Relaxed point defects in Ca3Nb4O12F2 (C2/c)

Each is one defect in a periodic cell, named by the atoms that it adds and removes. Nearby atoms may have rearranged, and its site needn't be the most stable one. Unless it was free, the lattice is the bulk crystal's, which may come from another functional.

Nb in place of one O atom (Ca24F16Nb33O95, charge +6, atomic moments summing to 0.9 μB), loosely relaxed in r2SCAN:
168
Lattice="0 -11.436 0 0.0079 -5.718 -10.4821 17.7481 2.859 0.0796" pbc="T T T"
F 8.923 -14.317 -10.398
F 8.8 -11.444 -10.423
F 8.974 -8.626 -10.394
O 1.452 -8.201 -10.439
F 8.773 -5.721 -10.425
O 2.968 -14.625 -10.146
O 16.352 -9.001 -9.984
O 16.376 -3.349 -9.959
O 3.783 -12.124 -9.895
O 11.535 -11.928 -9.913
O 3.665 -9.308 -9.853
O 11.499 -6.208 -9.91
O 3.742 -6.39 -9.738
Nb 12.709 -13.189 -9.382
Nb 15.228 -10.293 -9.401
Nb 12.678 -7.465 -9.378
Nb 15.221 -4.639 -9.387
Ca 7.652 -12.969 -9.129
Ca 17.254 -12.942 -9.092
Ca 10.239 -10.113 -9.104
Ca 7.726 -7.305 -9.115
Ca 17.586 -7.279 -9.145
Ca 10.216 -4.362 -9.103
Nb 2.507 -4.894 -9.033
Nb 5.115 -10.401 -8.912
Nb 2.5 -7.941 -8.883
Nb 5.357 -4.788 -8.752
Nb 2.677 -13.098 -8.714
O 1.181 -12.166 -8.486
O 14.14 -12.187 -8.475
O 14.112 -6.454 -8.482
O 13.864 -3.626 -8.459
O 13.87 -9.326 -8.442
O 6.288 -9.182 -8.322
O 1.437 -6.353 -8.31
O 6.319 -14.813 -8.232
O 1.601 -14.882 -7.97
O 16.318 -11.079 -7.972
O 16.334 -5.369 -7.966
O 5.959 -11.931 -7.862
O 11.722 -2.441 -7.857
F 8.789 -11.458 -7.82
O 1.473 -9.129 -7.787
F 9.003 -8.568 -7.768
O 11.717 -8.162 -7.848
O 6.089 -6.244 -7.758
F 8.796 -5.727 -7.811
F 8.976 -2.833 -7.768
O 11.513 -10.899 -7.288
O 3.752 -10.765 -7.31
O 16.396 -8.062 -7.326
O 11.493 -5.177 -7.298
O 3.77 -4.882 -7.335
O 16.345 -2.352 -7.255
O 3.726 -7.918 -7.198
O 3.62 -13.528 -7.072
Nb 12.682 -9.635 -6.751
Nb 15.234 -6.776 -6.784
Nb 12.668 -3.921 -6.761
Nb 15.194 -12.475 -6.727
Ca 10.229 -12.764 -6.478
Ca 7.721 -9.913 -6.507
Ca 17.558 -9.847 -6.468
Ca 10.236 -7.039 -6.467
Ca 17.605 -4.152 -6.465
Ca 7.733 -4.188 -6.432
Nb 5.154 -12.519 -6.207
Nb 2.516 -9.763 -6.163
Nb 5.063 -6.919 -6.175
Nb 2.495 -3.813 -6.024
O 14.092 -4.932 -5.869
O 14.101 -10.653 -5.845
O 13.878 -7.773 -5.827
O 13.856 -2.055 -5.802
O 1.334 -5.121 -5.695
O 1.338 -10.992 -5.62
O 6.225 -8.133 -5.595
O 6.293 -2.331 -5.643
O 16.312 -5.986 -5.362
O 16.33 -11.7 -5.34
O 6.047 -10.987 -5.266
O 1.501 -8.163 -5.257
O 5.98 -5.3 -5.255
O 1.502 -13.768 -5.167
F 8.802 -11.427 -5.184
O 11.706 -8.936 -5.233
F 8.965 -8.586 -5.154
F 8.817 -5.713 -5.164
O 11.704 -3.22 -5.232
F 9.001 -2.868 -5.128
O 11.496 -11.93 -4.668
O 16.382 -9.022 -4.683
O 11.52 -6.203 -4.674
O 16.382 -3.295 -4.704
O 3.905 -12.211 -4.553
O 3.844 -6.479 -4.623
O 3.631 -9.385 -4.507
O 3.673 -3.606 -4.495
Nb 15.21 -4.574 -4.184
Nb 15.226 -10.312 -4.139
Nb 12.688 -7.466 -4.138
Nb 12.665 -1.749 -4.116
Ca 10.226 -10.085 -3.853
Ca 7.701 -7.253 -3.854
Ca 17.539 -7.212 -3.917
Ca 17.58 -1.475 -3.852
Ca 10.24 -4.371 -3.829
Ca 7.717 -1.549 -3.844
Nb 5.156 -10.341 -3.687
Nb 2.382 -7.387 -3.737
Nb 5.126 -4.673 -3.633
Nb 2.472 -1.607 -3.561
O 13.87 -9.317 -3.197
O 14.107 -6.456 -3.235
O 13.848 -3.609 -3.204
O 14.087 -0.712 -3.235
O 1.273 -6.122 -3.141
O 6.295 -9.125 -3.045
O 6.295 -3.453 -3.049
O 1.585 -11.606 -2.804
O 16.28 -5.338 -2.749
O 16.309 0.381 -2.705
O 6.024 -11.901 -2.617
O 1.224 -8.819 -2.596
O 11.706 -8.168 -2.618
O 5.956 -6.246 -2.622
F 8.791 -5.732 -2.554
O 1.458 -3.134 -2.608
O 11.688 -2.461 -2.605
F 8.807 -0.007 -2.563
F 8.976 -8.564 -2.519
F 8.968 -2.855 -2.5
O 16.433 -8.031 -2.06
O 16.342 -2.322 -2.118
O 3.969 -10.658 -1.974
O 3.493 -7.91 -2.018
O 11.513 -5.194 -2.036
O 3.838 -4.975 -2.001
O 11.507 0.534 -2.047
O 3.642 -2.048 -1.949
Nb 15.236 -6.757 -1.561
Nb 2.418 -9.73 -1.506
Nb 12.678 -9.639 -1.517
Nb 12.683 -3.928 -1.508
Nb 15.198 -1.042 -1.533
Ca 7.671 -9.916 -1.262
Ca 17.526 -4.062 -1.328
Ca 10.231 -7.058 -1.219
Ca 7.663 -4.216 -1.233
Ca 10.221 -1.333 -1.224
Ca 17.601 1.56 -1.218
Nb 4.976 -6.855 -1.08
Nb 2.43 -3.959 -1.139
Nb 5.099 -1.08 -1.06
O 13.899 -7.764 -0.585
O 14.094 -4.944 -0.594
O 13.852 -2.056 -0.588
O 14.083 0.771 -0.606
O 1.297 -5.202 -0.525
O 6.067 -8.1 -0.406
O 6.232 -2.306 -0.423
O 1.346 -10.723 -0.222
O 16.369 -5.929 -0.161
O 16.307 -0.305 -0.106
O 11.699 -8.924 -0.001
O 5.96 -5.342 -0.016
O 11.701 -3.22 0.013
O 5.975 0.451 0.003

Nb in place of one O atom (Ca24F16Nb33O95, charge -2, atomic moments summing to 0.9 μB), loosely relaxed in r2SCAN:
168
Lattice="0 -11.436 0 0.0079 -5.718 -10.4821 17.7481 2.859 0.0796" pbc="T T T"
F 8.976 -14.292 -10.416
O 6.086 -11.083 -10.367
F 8.948 -8.595 -10.431
O 1.482 -8.129 -10.441
O 6.193 -5.39 -10.431
O 16.385 -9.083 -9.981
O 16.386 -3.387 -9.979
O 11.505 -11.965 -9.935
O 11.52 -6.234 -9.933
O 3.658 -9.313 -9.805
O 3.92 -6.43 -9.817
O 3.993 -12.137 -9.644
Nb 12.693 -13.213 -9.394
Nb 15.251 -10.348 -9.397
Nb 12.7 -7.485 -9.389
Nb 15.26 -4.663 -9.365
Ca 0.032 -10.232 -9.16
Ca 7.573 -7.238 -9.174
Ca 17.495 -13.011 -9.065
Ca 7.56 -12.926 -9.143
Ca 10.176 -10.086 -9.118
Ca 10.186 -4.359 -9.108
Nb 2.553 -13.278 -8.95
Nb 5.076 -10.336 -8.89
Nb 2.51 -7.575 -8.906
Nb 2.646 -4.806 -8.931
Nb 5.294 -4.694 -8.841
O 14.078 -12.21 -8.456
O 13.858 -9.356 -8.46
O 13.848 -3.654 -8.466
O 1.261 -12.045 -8.377
O 6.288 -9.084 -8.36
O 14.094 -6.494 -8.45
O 6.274 -14.695 -8.285
O 1.22 -6.295 -8.264
O 1.376 -14.737 -7.922
F 8.85 -11.462 -7.854
O 16.258 -11.078 -7.888
O 11.715 -8.164 -7.851
F 8.856 -5.742 -7.865
O 11.706 -2.456 -7.858
O 1.447 -9.014 -7.798
F 8.964 -8.575 -7.8
O 16.253 -5.312 -7.83
F 8.965 -2.852 -7.785
O 6.113 -11.768 -7.726
O 6.179 -6.116 -7.699
O 11.515 -10.907 -7.306
O 16.398 -8.082 -7.314
O 11.505 -5.193 -7.295
O 16.309 -2.378 -7.271
O 3.916 -10.667 -7.192
O 3.684 -7.87 -7.221
O 3.959 -5.073 -7.176
O 3.619 -13.525 -7.07
Nb 12.692 -9.653 -6.759
Nb 12.68 -3.936 -6.754
Nb 15.221 -12.486 -6.723
Nb 15.272 -6.796 -6.745
Ca 0.05 -12.771 -6.613
Ca 10.176 -12.786 -6.49
Ca 7.526 -9.94 -6.538
Ca 10.159 -7.071 -6.493
Ca 7.545 -4.214 -6.507
Ca 17.746 -4.154 -6.439
Nb 5.077 -12.53 -6.263
Nb 2.479 -9.696 -6.305
Nb 2.511 -3.926 -6.275
Nb 5.021 -6.842 -6.221
O 14.094 -10.642 -5.83
O 13.852 -7.786 -5.836
O 1.305 -5.189 -5.758
O 14.083 -4.935 -5.838
O 13.822 -2.06 -5.825
O 1.345 -10.983 -5.733
O 6.225 -8.103 -5.71
O 6.253 -2.352 -5.692
F 8.821 -11.419 -5.238
O 11.696 -8.97 -5.23
F 8.927 -8.589 -5.181
O 1.446 -8.245 -5.218
O 16.261 -6.107 -5.219
F 8.823 -5.695 -5.231
O 11.695 -3.247 -5.223
F 8.946 -2.875 -5.174
O 16.256 -0.385 -5.217
O 1.432 -13.91 -5.148
O 6.07 -11.075 -5.128
O 6.074 -5.38 -5.126
O 11.494 -11.946 -4.683
O 16.444 -9.083 -4.716
O 11.489 -6.237 -4.684
O 16.403 -3.348 -4.689
O 3.652 -9.372 -4.612
O 3.864 -6.528 -4.618
O 3.917 -12.208 -4.541
O 3.648 -3.667 -4.49
Nb 15.302 -10.333 -4.111
Nb 12.677 -7.485 -4.144
Nb 15.249 -4.616 -4.143
Nb 12.682 -1.748 -4.121
Ca 0.076 -10.144 -3.961
Ca 0.072 -4.396 -3.978
Ca 10.153 -10.086 -3.89
Ca 7.497 -7.223 -3.908
Ca 10.155 -4.37 -3.875
Ca 7.535 -1.528 -3.919
Nb 2.498 -1.788 -3.683
Nb 5.042 -10.332 -3.638
Nb 2.402 -7.556 -3.646
Nb 5.06 -4.713 -3.595
O 13.865 -9.334 -3.223
O 14.076 -6.471 -3.229
O 13.836 -3.619 -3.222
O 14.091 -0.745 -3.214
O 1.38 -11.92 -3.08
O 6.289 -9.125 -3.113
O 1.324 -6.187 -3.132
O 6.244 -3.423 -3.101
O 6.066 -11.853 -2.561
F 8.819 -11.465 -2.621
O 1.4 -8.908 -2.58
F 8.965 -8.552 -2.567
O 11.713 -8.16 -2.601
F 8.797 -5.744 -2.618
O 16.219 -5.273 -2.606
F 8.934 -2.853 -2.553
O 11.693 -2.438 -2.6
O 16.268 0.473 -2.555
O 5.995 -6.153 -2.505
O 1.458 -3.214 -2.548
O 3.735 -7.831 -2.152
O 16.434 -8.024 -2.114
O 11.486 -5.177 -2.07
O 16.427 -2.294 -2.123
O 11.501 0.534 -2.082
O 3.979 -10.617 -1.917
O 3.861 -4.975 -1.878
O 3.656 -2.079 -1.948
Nb 15.253 -6.784 -1.553
Nb 12.697 -9.665 -1.532
Nb 12.679 -3.933 -1.526
Nb 15.28 -1.054 -1.506
Ca 0.002 -6.96 -1.383
Ca 7.586 -9.917 -1.311
Ca 10.161 -7.052 -1.263
Ca 7.512 -4.241 -1.299
Ca 10.162 -1.346 -1.255
Ca 0.119 -1.119 -1.286
Nb 2.478 -3.909 -1.056
Nb 5.078 -1.077 -1.051
Nb 2.741 -9.37 -0.963
Nb 4.988 -6.913 -0.892
O 13.865 -7.788 -0.606
O 14.058 -4.946 -0.593
O 13.858 -2.074 -0.608
O 14.08 0.765 -0.591
O 6.301 -8.089 -0.468
O 1.271 -5.125 -0.496
O 6.225 -2.368 -0.487
O 1.429 -10.698 -0.217
O 1.655 -7.835 -0.165
O 11.718 -8.986 0.003
O 16.247 -6.083 -0.033
F 8.83 -5.682 0.005
O 11.701 -3.253 0.011
F 8.87 0.04 0.001
O 16.239 -0.438 0.058

Nb in place of one Ca atom (Ca23F16Nb33O96, charge +3), loosely relaxed in r2SCAN:
168
Lattice="0 -11.436 0 0.0079 -5.718 -10.4821 17.7481 2.859 0.0796" pbc="T T T"
O 11.767 -14.698 -10.418
F 8.953 -14.324 -10.436
O 11.812 -9.033 -10.408
F 8.969 -8.604 -10.438
O 1.477 -8.154 -10.437
O 16.483 -12.049 -10.243
O 16.466 -9.134 -9.951
O 3.624 -15.033 -9.861
O 3.826 -12.176 -9.865
O 11.525 -11.971 -9.907
O 3.808 -6.474 -9.868
O 11.505 -6.273 -9.931
O 3.636 -9.291 -9.823
O 16.57 -3.304 -9.827
Nb 12.721 -7.477 -9.365
Nb 15.31 -4.612 -9.357
Nb 12.715 -13.199 -9.343
Nb 15.278 -10.33 -9.306
Nb 0.007 -15.935 -9.186
Ca 7.577 -12.964 -9.162
Ca 7.583 -7.255 -9.159
Ca 10.179 -10.105 -9.118
Ca 17.753 -7.293 -9.103
Ca 10.173 -4.393 -9.13
Nb 2.477 -13.193 -8.973
Nb 5.033 -10.341 -8.915
Nb 2.448 -7.477 -8.923
Nb 5.04 -4.627 -8.935
O 14.124 -6.429 -8.46
O 1.19 -6.17 -8.456
O 6.232 -14.837 -8.37
O 14.136 -12.169 -8.422
O 13.928 -9.313 -8.417
O 6.251 -9.138 -8.352
O 13.948 -3.612 -8.413
O 1.291 -11.995 -8.33
O 1.277 -14.91 -8.031
O 5.943 -11.9 -7.873
O 5.988 -6.132 -7.865
F 8.787 -11.464 -7.843
O 16.284 -10.974 -7.788
O 1.43 -8.909 -7.793
F 8.964 -8.563 -7.812
O 11.768 -8.157 -7.808
F 8.797 -5.744 -7.849
O 16.28 -5.284 -7.844
F 8.964 -2.846 -7.817
O 11.775 -2.431 -7.793
O 16.622 -2.165 -7.532
O 11.51 -10.889 -7.29
O 16.417 -8.024 -7.328
O 11.522 -5.181 -7.309
O 3.808 -4.945 -7.272
O 3.511 -13.594 -7.236
O 3.836 -10.659 -7.238
O 3.616 -7.788 -7.233
Nb 15.268 -12.472 -6.725
Nb 12.698 -9.655 -6.733
Nb 15.253 -6.779 -6.738
Nb 12.718 -3.958 -6.74
Ca 0.016 -7.031 -6.553
Ca 7.58 -4.202 -6.551
Ca 10.176 -12.779 -6.492
Ca 7.583 -9.922 -6.535
Ca 10.177 -7.05 -6.502
Ca 17.718 -9.791 -6.447
Nb 4.99 -12.557 -6.324
Nb 2.467 -9.645 -6.293
Nb 5.056 -6.822 -6.309
Nb 2.473 -3.951 -6.298
O 14.141 -10.716 -5.877
O 6.252 -8.053 -5.759
O 13.89 -7.805 -5.804
O 1.308 -5.215 -5.77
O 14.11 -4.956 -5.791
O 6.184 -2.347 -5.766
O 13.945 -2.08 -5.817
O 1.316 -10.906 -5.711
O 5.98 -11.063 -5.255
O 1.444 -13.911 -5.235
F 8.794 -11.43 -5.224
O 11.758 -9.016 -5.169
F 8.966 -8.609 -5.195
O 1.459 -8.184 -5.165
O 16.299 -6.091 -5.233
F 8.806 -5.701 -5.223
O 5.998 -5.309 -5.247
O 11.772 -3.288 -5.188
F 8.946 -2.889 -5.196
O 16.297 -0.398 -5.245
O 16.415 -3.348 -4.75
O 11.515 -12.004 -4.655
O 16.396 -9.072 -4.673
O 11.515 -6.27 -4.665
O 3.833 -12.245 -4.623
O 3.637 -9.353 -4.603
O 3.88 -6.522 -4.605
O 3.605 -3.681 -4.638
Nb 15.257 -10.359 -4.12
Nb 12.704 -7.505 -4.11
Nb 15.316 -4.637 -4.115
Nb 12.708 -1.801 -4.097
Ca 10.165 -10.124 -3.871
Ca 7.591 -7.257 -3.929
Ca 17.739 -7.291 -3.852
Ca 0.007 -4.431 -3.95
Ca 10.189 -4.391 -3.863
Ca 7.551 -1.543 -3.939
Nb 5.041 -10.382 -3.703
Nb 2.493 -7.503 -3.677
Nb 5.042 -4.651 -3.691
Nb 2.437 -1.784 -3.683
O 13.87 -9.378 -3.191
O 14.149 -6.536 -3.164
O 13.915 -3.664 -3.178
O 14.114 -0.772 -3.197
O 1.332 -11.935 -3.051
O 6.235 -9.15 -3.146
O 1.352 -6.218 -3.125
O 6.234 -3.419 -3.133
O 5.971 -11.875 -2.612
O 1.452 -8.982 -2.556
F 8.958 -8.569 -2.572
O 5.997 -6.164 -2.627
F 8.807 -5.745 -2.6
O 16.304 -5.325 -2.56
O 1.456 -3.247 -2.571
F 8.95 -2.849 -2.58
F 8.773 -0.037 -2.612
O 16.293 0.398 -2.633
O 11.759 -8.155 -2.546
O 11.771 -2.476 -2.541
O 16.434 -2.325 -2.086
O 3.805 -10.662 -1.981
O 16.443 -8.065 -2.024
O 11.565 -5.198 -2.033
O 3.865 -4.954 -1.993
O 3.637 -2.103 -2.004
O 11.497 0.532 -2.038
O 3.605 -7.861 -1.918
Nb 12.695 -9.676 -1.49
Nb 15.269 -6.805 -1.506
Nb 12.759 -3.973 -1.476
Nb 15.281 -1.065 -1.506
Ca 7.567 -9.919 -1.307
Ca 0.032 -6.93 -1.347
Ca 7.575 -4.197 -1.298
Ca 10.161 -1.343 -1.269
Ca 10.173 -7.061 -1.243
Ca 17.733 1.548 -1.242
Nb 2.483 -9.616 -1.076
Nb 5.054 -6.8 -1.066
Nb 2.497 -3.925 -1.063
Nb 5.032 -1.105 -1.056
O 14.238 -5.014 -0.564
O 13.916 -2.08 -0.558
O 14.131 0.793 -0.563
O 6.235 -8.039 -0.506
O 13.945 -7.8 -0.522
O 1.336 -5.171 -0.47
O 6.229 -2.33 -0.491
O 1.13 -10.753 -0.272
O 1.454 -8.132 0
F 8.795 -5.701 0.019
O 5.987 -5.311 0.015
O 16.318 -0.327 -0.006
F 8.783 0.011 0.01
O 5.976 0.417 -0.001

Nb in place of one Ca atom (Ca23F16Nb33O96, charge +2, atomic moments summing to 0.9 μB), loosely relaxed in r2SCAN:
168
Lattice="0 -11.436 0 0.0079 -5.718 -10.4821 17.7481 2.859 0.0796" pbc="T T T"
F 8.944 -14.317 -10.433
O 5.987 -11.04 -10.433
F 8.966 -8.602 -10.434
O 1.458 -8.172 -10.4
O 5.993 -5.304 -10.448
O 1.324 -13.995 -10.314
O 16.451 -9.115 -9.967
O 11.53 -11.962 -9.926
O 11.511 -6.266 -9.935
O 3.609 -15.047 -9.841
O 3.807 -12.21 -9.838
O 3.631 -9.302 -9.801
O 3.822 -6.477 -9.844
O 16.525 -3.249 -9.821
Nb 12.726 -13.197 -9.376
Nb 15.289 -10.358 -9.371
Nb 12.729 -7.478 -9.39
Nb 15.329 -4.591 -9.38
Nb 0.007 -15.82 -9.183
Ca 7.565 -12.955 -9.154
Ca 7.582 -7.244 -9.153
Ca 10.193 -10.1 -9.124
Ca 17.752 -7.28 -9.101
Ca 10.179 -4.381 -9.132
Nb 2.469 -13.219 -8.906
Nb 5.027 -10.335 -8.89
Nb 2.43 -7.45 -8.902
Nb 5.029 -4.62 -8.904
O 14.127 -6.444 -8.481
O 1.236 -6.104 -8.461
O 6.223 -14.821 -8.354
O 14.145 -12.186 -8.44
O 13.949 -9.349 -8.444
O 13.934 -3.617 -8.441
O 1.31 -11.973 -8.314
O 6.245 -9.122 -8.344
O 16.426 -11.124 -7.958
O 1.343 -14.842 -7.858
F 8.805 -5.74 -7.852
O 16.299 -5.309 -7.879
O 5.965 -11.872 -7.833
F 8.795 -11.457 -7.846
O 1.41 -8.878 -7.757
F 8.961 -8.567 -7.81
O 11.77 -8.183 -7.846
O 6.006 -6.122 -7.839
F 8.952 -2.844 -7.812
O 11.761 -2.445 -7.833
O 16.649 -2.226 -7.462
O 11.523 -10.908 -7.312
O 16.409 -8.067 -7.347
O 11.522 -5.193 -7.325
O 3.545 -13.558 -7.2
O 3.845 -10.637 -7.205
O 3.605 -7.766 -7.207
O 3.854 -4.93 -7.216
Nb 15.313 -12.52 -6.764
Nb 12.711 -9.669 -6.757
Nb 15.264 -6.798 -6.769
Nb 12.718 -3.958 -6.775
Ca 0.02 -7.028 -6.562
Ca 10.187 -12.781 -6.5
Ca 7.576 -9.922 -6.528
Ca 17.723 -9.854 -6.466
Ca 10.192 -7.064 -6.51
Ca 7.573 -4.205 -6.544
Nb 5.007 -12.536 -6.286
Nb 2.455 -9.634 -6.272
Nb 5.047 -6.802 -6.291
Nb 2.45 -3.957 -6.272
O 14.175 -10.704 -5.918
O 13.886 -7.806 -5.833
O 14.109 -4.961 -5.831
O 13.962 -2.092 -5.844
O 1.315 -10.917 -5.723
O 6.239 -8.046 -5.749
O 1.343 -5.255 -5.709
O 6.203 -2.332 -5.74
O 16.302 -6.098 -5.272
O 16.327 -0.375 -5.295
O 1.442 -13.93 -5.172
F 8.805 -11.428 -5.223
O 5.988 -11.041 -5.214
O 11.753 -9.017 -5.213
F 8.956 -8.603 -5.19
F 8.81 -5.705 -5.233
O 6.013 -5.313 -5.207
O 11.766 -3.275 -5.226
F 8.945 -2.884 -5.191
O 1.438 -8.199 -5.121
O 11.534 -11.99 -4.681
O 16.409 -9.071 -4.707
O 11.509 -6.269 -4.688
O 16.414 -3.353 -4.748
O 3.845 -12.232 -4.59
O 3.621 -9.352 -4.571
O 3.878 -6.516 -4.571
O 3.626 -3.648 -4.585
Nb 15.268 -10.354 -4.155
Nb 15.299 -4.647 -4.15
Nb 12.712 -7.497 -4.131
Nb 12.722 -1.798 -4.13
Ca 10.184 -10.105 -3.87
Ca 17.746 -7.281 -3.862
Ca 7.572 -7.244 -3.927
Ca 10.192 -4.388 -3.881
Ca 17.749 -1.562 -3.857
Ca 7.557 -1.533 -3.918
Nb 5.024 -10.372 -3.668
Nb 5.038 -4.638 -3.666
Nb 2.483 -7.493 -3.643
Nb 2.454 -1.787 -3.647
O 13.871 -9.376 -3.229
O 14.123 -6.508 -3.211
O 13.905 -3.656 -3.21
O 14.127 -0.775 -3.228
O 1.337 -11.93 -3.051
O 6.21 -9.128 -3.116
O 1.343 -6.21 -3.091
O 6.242 -3.41 -3.11
O 16.311 0.377 -2.677
O 5.981 -11.854 -2.577
F 8.788 -11.464 -2.611
F 8.938 -8.567 -2.569
O 11.733 -8.176 -2.593
O 6.001 -6.156 -2.586
F 8.808 -5.74 -2.607
O 16.308 -5.352 -2.624
F 8.951 -2.851 -2.572
O 11.76 -2.467 -2.584
O 1.421 -8.949 -2.503
O 1.446 -3.239 -2.526
O 16.407 -8.114 -2.088
O 11.55 -5.195 -2.058
O 16.432 -2.342 -2.076
O 3.785 -10.668 -1.955
O 3.865 -4.947 -1.963
O 3.641 -2.103 -1.967
O 11.515 0.527 -2.048
O 3.575 -7.843 -1.881
Nb 12.705 -9.662 -1.509
Nb 15.301 -6.816 -1.524
Nb 12.745 -3.964 -1.513
Nb 15.291 -1.06 -1.528
Ca 7.556 -9.921 -1.298
Ca 10.177 -7.066 -1.255
Ca 0.028 -6.995 -1.331
Ca 7.566 -4.206 -1.29
Ca 10.175 -1.345 -1.271
Ca 17.729 1.544 -1.237
Nb 2.432 -9.661 -1.035
Nb 5.038 -6.808 -1.043
Nb 2.484 -3.94 -1.031
Nb 5.035 -1.1 -1.025
O 13.896 -7.79 -0.58
O 14.206 -4.983 -0.597
O 13.906 -2.062 -0.591
O 14.144 0.809 -0.592
O 6.225 -8.047 -0.484
O 1.341 -5.21 -0.451
O 6.234 -2.332 -0.476
O 1.096 -10.809 -0.344
O 11.742 -8.977 0.036
F 8.797 -5.704 0.016
O 11.786 -3.296 0.033
O 16.337 -0.302 -0.043
F 8.793 0.012 0.008
O 16.407 -6.268 0.065
